Relaxed structures: P4/nmm NdSF(001) on I-42d CuInSe2(110)

6 cells of NdSF(001) on 2 of CuInSe2(110), with [100] along [1-10]; the film is strained by +4.0% and −1.6% in the plane and −1.2% along its normal. The learned potential PET-MAD placed the film on the substrate, for up to three pairs of terminations. DFT then relaxed up to 6 Å on each side of the interface, with the rest of the substrate held and the rest of the film rigid, and the same atoms of each slab alone.

The interface (22 Cu, 36 F, 22 In, 36 Nd, 36 S and 44 Se atoms), relaxed in r2SCAN+rVV10:
196
Lattice="4.7131 6.689 0 -9.4933 6.689 0 0 0 56" pbc="T T F"
Se -6.941 7.616 7.08
Se 0.162 7.616 7.08
Se -2.388 4.078 7.247
Se -4.778 10.767 7.247
In -9.012 6.515 7.951
In -1.908 6.515 7.951
Cu -6.826 9.763 7.968
Cu 0.277 9.763 7.968
Cu -6.184 6.815 9.189
Cu 0.919 6.815 9.189
Se -5.91 4.343 9.292
Se 1.193 4.343 9.292
In -1.187 3.265 9.393
In -3.577 9.954 9.393
Se -3.761 7.378 9.524
Se 3.342 7.378 9.524
Se -7.209 7.451 11.292
Se -0.106 7.451 11.292
In -4.744 3.377 11.416
In 2.359 3.377 11.416
Cu -2.399 6.683 11.399
Cu 4.705 6.683 11.399
Se -2.302 4.273 11.55
Se -4.692 10.962 11.55
Se -1.115 0.937 13.34
Se -3.506 7.626 13.34
Cu -1.195 3.345 13.464
In -5.942 6.689 13.464
In 1.161 6.689 13.464
Cu -3.585 10.034 13.464
Se 1.099 4.08 13.588
Se -1.291 10.769 13.588
Se -2.453 4.08 15.386
Se -4.843 10.769 15.386
In 0 0 15.51
Cu -4.747 3.344 15.51
Cu 2.357 3.344 15.51
In -2.39 6.689 15.51
Se -7.057 7.626 15.633
Se 0.046 7.626 15.633
Se -5.862 4.282 17.432
Se 1.241 4.282 17.432
In -1.195 3.345 17.555
Cu -5.942 6.689 17.555
Cu 1.161 6.689 17.555
In -3.585 10.034 17.555
Se -3.648 7.424 17.679
Se 3.455 7.424 17.679
Se -7.199 7.424 19.477
Se -0.096 7.424 19.477
Cu 0 0 19.601
In -4.747 3.344 19.601
In 2.357 3.344 19.601
Cu -2.39 6.689 19.601
Se -2.31 4.282 19.725
Se -4.701 10.971 19.725
Se -1.115 0.937 21.523
Se -3.506 7.626 21.523
Cu -1.195 3.345 21.647
In -5.942 6.689 21.647
In 1.161 6.689 21.647
Cu -3.585 10.034 21.647
Se 1.099 4.08 21.77
Se -1.291 10.769 21.77
Se -4.976 10.858 23.477
Se -2.357 4.01 23.631
In -2.313 6.623 23.648
Cu 0.087 9.918 23.579
Se -7.155 7.732 23.743
In -0.091 0.08 23.791
Cu 2.231 3.458 23.829
Se 0.128 7.544 23.885
Se -5.885 4.358 25.279
In -3.504 9.985 25.402
Cu -5.937 6.74 25.505
Se -3.675 7.443 25.689
In -1.222 3.358 25.933
Se 1.229 4.325 25.855
Cu 1.141 6.767 26.01
Se 3.474 7.429 26.112
In -6.753 9.636 27.491
In -0.268 10.123 27.485
Se -2.681 4.574 27.747
Se -6.857 7.115 27.67
Se -0.335 7.604 27.748
Se -4.451 10.814 27.661
Cu -9.212 6.583 27.773
Cu -2.646 7.023 27.853
S -1.182 10.83 29.81
S -3.577 7.525 29.865
S -2.648 1.892 30.134
S -0.288 5.178 30.124
S -6.834 9.825 30.067
S -4.492 13.151 30.098
Nd -6.326 6.955 30.729
Nd -0.752 7.981 30.736
Nd -3.073 4.691 30.811
Nd -3.964 10.286 30.777
Nd 2.354 5.877 31.044
Nd -0.028 2.483 31.059
F -4.746 5.822 32.295
F -2.367 9.189 32.303
F -4.358 3.074 32.412
F -1.996 6.396 32.413
F -7.836 8.033 32.41
F -5.121 8.614 32.366
F -5.504 11.359 32.417
F -2.744 11.928 32.35
F -1.596 3.629 32.493
F 0.746 6.971 32.467
F 1.227 4.138 32.55
F 3.561 7.49 32.574
Nd -3.55 7.5 33.939
Nd -1.189 10.84 33.942
Nd -0.398 5.283 34.001
Nd 1.94 8.632 34
Nd -6.694 9.713 34.01
Nd -4.331 13.055 34.002
S 0.019 2.482 34.807
S -3.146 4.712 34.807
S 2.375 5.827 34.807
S -6.31 6.941 34.807
S -0.789 8.056 34.807
S -3.953 10.286 34.807
S -0.385 5.269 36.862
S -3.549 7.498 36.862
S 1.972 8.613 36.862
S -6.714 9.728 36.862
S -1.193 10.843 36.862
S -4.357 13.073 36.862
Nd 0.018 2.481 37.684
Nd -3.147 4.711 37.684
Nd 2.375 5.826 37.684
Nd -6.311 6.941 37.684
Nd -0.79 8.056 37.684
Nd -3.954 10.285 37.684
F -1.564 3.597 39.236
F 1.197 4.154 39.246
F -4.729 5.826 39.236
F -1.967 6.384 39.246
F 0.792 6.941 39.236
F 3.554 7.498 39.246
F -7.893 8.056 39.236
F -5.132 8.613 39.246
F -2.372 9.171 39.236
F 0.389 9.728 39.246
F -5.536 11.401 39.236
F -2.775 11.958 39.246
Nd -0.385 5.27 40.796
Nd -3.55 7.5 40.796
Nd 1.971 8.614 40.796
Nd -6.714 9.729 40.796
Nd -1.193 10.844 40.796
Nd -4.357 13.074 40.796
S 0.019 2.482 41.619
S -3.146 4.712 41.619
S 2.375 5.827 41.619
S -6.31 6.941 41.619
S -0.789 8.056 41.619
S -3.953 10.286 41.619
S -0.385 5.269 43.674
S -3.549 7.498 43.674
S 1.972 8.613 43.674
S -6.714 9.728 43.674
S -1.193 10.843 43.674
S -4.357 13.073 43.674
Nd 0.016 2.479 44.538
Nd -3.148 4.709 44.538
Nd 2.373 5.824 44.538
Nd -6.313 6.938 44.538
Nd -0.792 8.053 44.538
Nd -3.956 10.283 44.538
F -1.153 0.813 46.184
F -4.317 3.043 46.184
F -1.56 3.596 46.15
F 1.204 4.158 46.184
F -7.481 5.272 46.184
F -4.725 5.826 46.15
F -1.96 6.387 46.184
F 0.796 6.941 46.15
F -7.889 8.055 46.15
F -5.125 8.617 46.184
F -2.368 9.17 46.15
F -5.533 11.4 46.15
Nd -2.737 1.928 47.813
Nd -5.901 4.158 47.813
Nd -0.38 5.273 47.813
Nd -9.065 6.388 47.813
Nd -3.544 7.502 47.813
Nd -6.709 9.732 47.813
S 0.024 2.489 48.733
S -3.141 4.718 48.733
S 2.38 5.833 48.733
S -6.305 6.948 48.733
S -0.784 8.063 48.733
S -3.948 10.293 48.733

The strained slab of P4/nmm NdSF(001) alone (36 F, 36 Nd and 36 S atoms), relaxed in r2SCAN+rVV10:
108
Lattice="4.7131 6.689 0 -9.4933 6.689 0 0 0 32" pbc="T T F"
S -0.388 5.271 6.705
S -3.553 7.501 6.705
S 1.968 8.616 6.705
S -6.717 9.73 6.705
S -1.196 10.845 6.705
S -4.361 13.075 6.705
Nd 0.016 2.484 7.617
Nd -3.149 4.713 7.617
Nd 2.372 5.828 7.617
Nd -6.313 6.943 7.617
Nd -0.792 8.058 7.617
Nd -3.957 10.287 7.617
F -1.566 3.598 9.156
F 1.196 4.155 9.208
F -4.731 5.828 9.156
F -1.969 6.384 9.208
F 0.79 6.943 9.156
F 3.552 7.499 9.208
F -7.895 8.058 9.156
F -5.133 8.614 9.208
F -2.374 9.172 9.156
F 0.388 9.729 9.208
F -5.539 11.402 9.156
F -2.777 11.958 9.208
Nd -0.387 5.269 10.737
Nd -3.551 7.499 10.737
Nd 1.97 8.614 10.737
Nd -6.715 9.729 10.737
Nd -1.195 10.844 10.737
Nd -4.359 13.073 10.737
S 0.017 2.482 11.566
S -3.147 4.712 11.566
S 2.374 5.827 11.566
S -6.311 6.941 11.566
S -0.79 8.056 11.566
S -3.955 10.286 11.566
S -0.386 5.269 13.621
S -3.551 7.498 13.621
S 1.97 8.613 13.621
S -6.715 9.728 13.621
S -1.194 10.843 13.621
S -4.359 13.073 13.621
Nd 0.017 2.481 14.444
Nd -3.148 4.711 14.444
Nd 2.373 5.826 14.444
Nd -6.312 6.941 14.444
Nd -0.791 8.056 14.444
Nd -3.956 10.285 14.444
F -1.565 3.597 15.995
F 1.196 4.154 16.005
F -4.73 5.827 15.995
F -1.969 6.384 16.005
F 0.791 6.941 15.995
F 3.552 7.499 16.005
F -7.894 8.056 15.995
F -5.133 8.614 16.005
F -2.373 9.171 15.995
F 0.388 9.728 16.005
F -5.538 11.401 15.995
F -2.777 11.958 16.005
Nd -0.387 5.27 17.556
Nd -3.551 7.5 17.556
Nd 1.97 8.615 17.556
Nd -6.715 9.729 17.556
Nd -1.194 10.844 17.556
Nd -4.359 13.074 17.556
S 0.017 2.482 18.378
S -3.147 4.712 18.378
S 2.374 5.827 18.378
S -6.311 6.941 18.378
S -0.79 8.056 18.378
S -3.955 10.286 18.378
S -0.386 5.269 20.434
S -3.551 7.498 20.434
S 1.97 8.613 20.434
S -6.715 9.728 20.434
S -1.194 10.843 20.434
S -4.359 13.073 20.434
Nd 0.015 2.479 21.297
Nd -3.15 4.709 21.297
Nd 2.371 5.824 21.297
Nd -6.314 6.938 21.297
Nd -0.793 8.053 21.297
Nd -3.958 10.283 21.297
F -1.154 0.813 22.944
F -4.318 3.043 22.944
F -1.562 3.596 22.91
F 1.203 4.158 22.944
F -7.483 5.273 22.944
F -4.726 5.826 22.91
F -1.962 6.388 22.944
F 0.795 6.941 22.91
F -7.891 8.056 22.91
F -5.126 8.617 22.944
F -2.37 9.17 22.91
F -5.534 11.4 22.91
Nd -2.738 1.928 24.572
Nd -5.902 4.158 24.572
Nd -0.381 5.273 24.572
Nd -9.067 6.388 24.572
Nd -3.546 7.503 24.572
Nd -6.71 9.732 24.572
S 0.022 2.489 25.493
S -3.142 4.719 25.493
S 2.379 5.833 25.493
S -6.306 6.948 25.493
S -0.785 8.063 25.493
S -3.95 10.293 25.493
